Relaxed structures: R-3m BaGeF6(01-12) on I4/mmm Li2CN2(101)

2 cells of BaGeF6(01-12) on 4 of Li2CN2(101), with [2-1-10] along [010]; the film is strained by +0.0% and −1.8% in the plane and +1.1% along its normal. The learned potential PET-MAD placed the film on the substrate, for up to three pairs of terminations. DFT then relaxed up to 6 Å on each side of the interface, with the rest of the substrate held and the rest of the film rigid, and the same atoms of each slab alone.

The interface (12 Ba, 24 C, 72 F, 12 Ge, 48 Li and 48 N atoms), relaxed in r2SCAN+rVV10:
216
Lattice="-7.2704 0 0 0 -9.4536 0 0 0 51.2" pbc="T T F"
Li -5.453 -5.177 6.522
Li -1.818 -5.177 6.522
Li -3.635 -0.45 6.522
Li 0 -0.45 6.522
N -7.268 -5.929 6.813
N -3.633 -5.929 6.813
N -5.45 -1.202 6.813
N -1.815 -1.202 6.813
C -7.269 -7.073 7.24
C -3.634 -7.073 7.24
C -5.452 -2.346 7.24
C -1.817 -2.346 7.24
N -3.635 -8.225 7.674
N 0 -8.225 7.674
N -5.453 -3.498 7.674
N -1.818 -3.498 7.674
Li -5.452 -9.054 8.075
Li -1.817 -9.054 8.075
Li -7.269 -4.327 8.075
Li -3.634 -4.327 8.075
Li -3.638 -8.313 9.736
Li -0.003 -8.313 9.736
Li -5.455 -3.586 9.736
Li -1.82 -3.586 9.736
N -5.454 -9.184 10.127
N -1.819 -9.184 10.127
N -3.637 -4.457 10.127
N -0.002 -4.457 10.127
C -3.636 -5.591 10.588
C -0.001 -5.591 10.588
C -5.454 -0.865 10.588
C -1.819 -0.865 10.588
N -3.635 -6.727 11.049
N 0 -6.727 11.049
N -5.453 -2 11.049
N -1.818 -2 11.049
Li -5.453 -7.605 11.415
Li -1.818 -7.605 11.415
Li -3.635 -2.879 11.415
Li 0 -2.879 11.415
Li -3.635 -6.906 13.092
Li 0 -6.906 13.092
Li -5.453 -2.18 13.092
Li -1.818 -2.18 13.092
N -5.453 -7.785 13.458
N -1.818 -7.785 13.458
N -3.635 -3.058 13.458
N 0 -3.058 13.458
C -5.453 -8.92 13.931
C -1.818 -8.92 13.931
C -3.635 -4.194 13.931
C 0 -4.194 13.931
N -3.635 -5.329 14.405
N 0 -5.329 14.405
N -5.453 -0.603 14.405
N -1.818 -0.603 14.405
Li -5.453 -6.207 14.77
Li -1.818 -6.207 14.77
Li -3.635 -1.481 14.77
Li 0 -1.481 14.77
Li -3.635 -5.509 16.448
Li 0 -5.509 16.448
Li -5.453 -0.782 16.448
Li -1.818 -0.782 16.448
N -5.453 -6.387 16.814
N -1.818 -6.387 16.814
N -3.635 -1.66 16.814
N 0 -1.66 16.814
C -5.453 -7.522 17.287
C -1.818 -7.522 17.287
C -3.635 -2.796 17.287
C 0 -2.796 17.287
N -5.453 -8.658 17.76
N -1.818 -8.658 17.76
N -3.635 -3.931 17.76
N 0 -3.931 17.76
Li -5.453 -4.81 18.126
Li -1.818 -4.81 18.126
Li -3.635 -0.083 18.126
Li 0 -0.083 18.126
Li -5.453 -8.838 19.804
Li -1.818 -8.838 19.804
Li -3.635 -4.111 19.804
Li 0 -4.111 19.804
N -5.461 -4.982 20.164
N -1.84 -4.977 20.189
N -7.248 -0.251 20.189
N -3.627 -0.255 20.164
C -5.401 -6.112 20.639
C -1.811 -6.124 20.628
C -3.686 -1.385 20.639
C -0.006 -1.397 20.628
N -1.777 -7.271 21.064
N -5.345 -7.239 21.12
N -3.743 -2.512 21.12
N -0.041 -2.545 21.063
Li -3.581 -8.153 21.486
Li -7.181 -8.075 21.462
Li -5.506 -3.426 21.485
Li -1.907 -3.349 21.462
Li -1.692 -7.422 23.081
Li -0.125 -2.697 23.08
Li -5.302 -7.309 23.2
Li -3.785 -2.583 23.2
N -7.091 -8.088 23.521
N -1.996 -3.362 23.522
N -3.545 -8.324 23.585
N -5.542 -3.599 23.584
C -7.21 -9.284 23.794
C -1.877 -4.558 23.798
C -3.778 -9.392 24.144
N -1.736 -5.739 24.064
C -5.311 -4.666 24.144
N -0.082 -1.013 24.057
Li -7.23 -6.404 24.739
N -5.099 -5.74 24.72
Li -1.858 -1.676 24.736
N -3.99 -1.012 24.719
Li -3.269 -6.673 24.775
Li -5.82 -1.945 24.769
F -1.44 -8.697 25.942
F -0.355 -3.964 25.943
F -7.212 -6.666 26.637
F -1.89 -1.954 26.63
F -2.617 -6.795 26.911
F -6.489 -2.046 26.924
Ge -1.125 -7.775 27.388
Ge -0.698 -3.048 27.388
Ba -4.682 -5.243 27.47
Ba -4.411 -0.516 27.471
F -7.017 -8.838 27.93
F -2.064 -4.133 27.915
F -2.218 -8.905 28.316
F -6.863 -4.16 28.325
F -4.631 -7.703 28.883
F -4.433 -2.976 28.883
F -0.977 -6.891 28.955
F -0.876 -2.169 28.956
F -3.371 -5.817 29.926
F -5.744 -1.12 29.918
F -5.869 -5.897 30.021
F -3.246 -1.14 30.031
Ba -0.853 -9.366 30.545
Ba -0.97 -4.64 30.544
Ge -4.567 -6.995 30.559
Ge -4.525 -2.268 30.559
F -3.276 -8.106 31.101
F -5.793 -3.41 31.094
F -5.764 -8.187 31.174
F -3.305 -3.431 31.182
F -0.894 -7.046 32.005
F -0.894 -2.319 32.005
F -4.557 -6.266 32.211
F -4.557 -1.539 32.211
F -6.929 -5.196 33.067
F -2.151 -5.157 33.066
F -6.929 -0.469 33.067
F -2.151 -0.431 33.066
Ba -4.545 -8.685 33.663
Ge -0.909 -6.322 33.664
Ba -4.545 -3.958 33.663
Ge -0.909 -1.596 33.664
F -6.935 -7.486 34.262
F -2.161 -7.446 34.263
F -6.935 -2.759 34.262
F -2.161 -2.72 34.263
F -4.53 -6.377 35.116
F -4.53 -1.651 35.116
F -0.922 -5.597 35.323
F -0.922 -0.871 35.323
F -3.294 -9.254 36.179
F -5.787 -9.216 36.178
F -5.787 -4.489 36.178
F -3.294 -4.528 36.179
Ba -0.91 -8.017 36.775
Ge -4.544 -5.654 36.776
Ba -0.91 -3.29 36.775
Ge -4.544 -0.927 36.776
F -5.796 -6.778 37.374
F -3.3 -6.817 37.373
F -5.796 -2.051 37.374
F -3.3 -2.091 37.373
F -0.894 -5.709 38.228
F -0.894 -0.982 38.228
F -4.557 -4.929 38.434
F -4.557 -0.202 38.434
F -2.161 -8.557 39.288
F -6.941 -8.53 39.296
F -6.941 -3.803 39.296
F -2.161 -3.83 39.288
Ge -0.905 -4.963 39.864
Ge -0.905 -0.236 39.864
Ba -4.543 -7.345 39.969
Ba -4.543 -2.619 39.969
F -6.926 -6.092 40.485
F -2.137 -6.117 40.476
F -6.926 -1.365 40.485
F -2.137 -1.39 40.476
F -0.916 -8.963 41.539
F -4.535 -5.05 41.489
F -0.916 -4.237 41.539
F -4.535 -0.323 41.489
F -5.803 -7.854 42.41
F -3.291 -7.843 42.414
F -5.803 -3.127 42.41
F -3.291 -3.116 42.414
Ba -0.907 -6.67 42.898
Ba -0.907 -1.943 42.898
Ge -4.543 -8.995 43.146
Ge -4.543 -4.268 43.146
F -5.918 -5.33 43.643
F -3.162 -5.321 43.648
F -5.918 -0.603 43.643
F -3.162 -0.594 43.648
F -4.545 -8.137 44.656
F -4.545 -3.411 44.656

The strained slab of R-3m BaGeF6(01-12) alone (12 Ba, 72 F and 12 Ge atoms), relaxed in r2SCAN+rVV10:
96
Lattice="-7.2704 0 0 0 -9.4536 0 0 0 32" pbc="T T F"
F -0.901 -8.57 6.595
F -0.902 -3.844 6.596
F -2.288 -6.663 7.62
F -6.812 -6.65 7.627
F -6.812 -1.923 7.627
F -2.289 -1.938 7.62
Ge -0.91 -7.721 8.108
Ge -0.91 -2.994 8.109
Ba -4.545 -5.316 8.345
Ba -4.545 -0.59 8.345
F -6.92 -8.866 8.839
F -2.159 -8.881 8.831
F -2.159 -4.154 8.831
F -6.921 -4.139 8.839
F -4.533 -7.744 9.68
F -4.532 -3.017 9.68
F -0.921 -6.949 9.77
F -0.921 -2.222 9.77
F -5.791 -5.888 10.738
F -3.313 -5.862 10.747
F -5.791 -1.161 10.739
F -3.313 -1.136 10.747
Ba -0.908 -9.369 11.261
Ba -0.908 -4.642 11.261
Ge -4.543 -7.02 11.356
Ge -4.543 -2.294 11.356
F -5.78 -8.178 11.921
F -3.286 -8.153 11.928
F -5.781 -3.451 11.922
F -3.286 -3.426 11.928
F -0.89 -7.055 12.785
F -0.89 -2.328 12.785
F -4.553 -6.275 12.992
F -4.553 -1.548 12.992
F -6.925 -5.205 13.848
F -2.147 -5.166 13.847
F -6.925 -0.478 13.848
F -2.147 -0.439 13.847
Ba -4.541 -8.694 14.444
Ge -0.905 -6.331 14.445
Ba -4.541 -3.967 14.444
Ge -0.905 -1.604 14.445
F -6.931 -7.495 15.042
F -2.157 -7.455 15.043
F -6.931 -2.768 15.042
F -2.157 -2.728 15.043
F -4.526 -6.386 15.897
F -4.526 -1.659 15.897
F -0.918 -5.606 16.103
F -0.918 -0.879 16.103
F -3.29 -9.263 16.959
F -5.782 -9.224 16.958
F -5.782 -4.497 16.958
F -3.29 -4.536 16.959
Ba -0.906 -8.025 17.555
Ge -4.54 -5.662 17.556
Ba -0.906 -3.298 17.555
Ge -4.54 -0.936 17.556
F -5.792 -6.786 18.155
F -3.296 -6.826 18.154
F -5.792 -2.06 18.155
F -3.296 -2.099 18.154
F -0.89 -5.717 19.008
F -0.89 -0.991 19.008
F -4.553 -4.938 19.215
F -4.553 -0.211 19.215
F -2.157 -8.565 20.068
F -6.937 -8.538 20.076
F -6.937 -3.812 20.076
F -2.157 -3.839 20.068
Ge -0.901 -4.971 20.644
Ge -0.901 -0.244 20.644
Ba -4.539 -7.354 20.749
Ba -4.539 -2.627 20.749
F -6.922 -6.101 21.265
F -2.133 -6.126 21.256
F -6.922 -1.374 21.265
F -2.133 -1.399 21.256
F -0.912 -8.972 22.319
F -4.531 -5.059 22.269
F -0.912 -4.245 22.319
F -4.531 -0.332 22.269
F -5.799 -7.862 23.19
F -3.287 -7.851 23.194
F -5.799 -3.135 23.19
F -3.287 -3.125 23.194
Ba -0.903 -6.678 23.679
Ba -0.903 -1.952 23.679
Ge -4.539 -9.004 23.926
Ge -4.539 -4.277 23.926
F -5.914 -5.339 24.424
F -3.158 -5.33 24.428
F -5.914 -0.612 24.424
F -3.158 -0.603 24.428
F -4.541 -8.146 25.436
F -4.541 -3.419 25.436
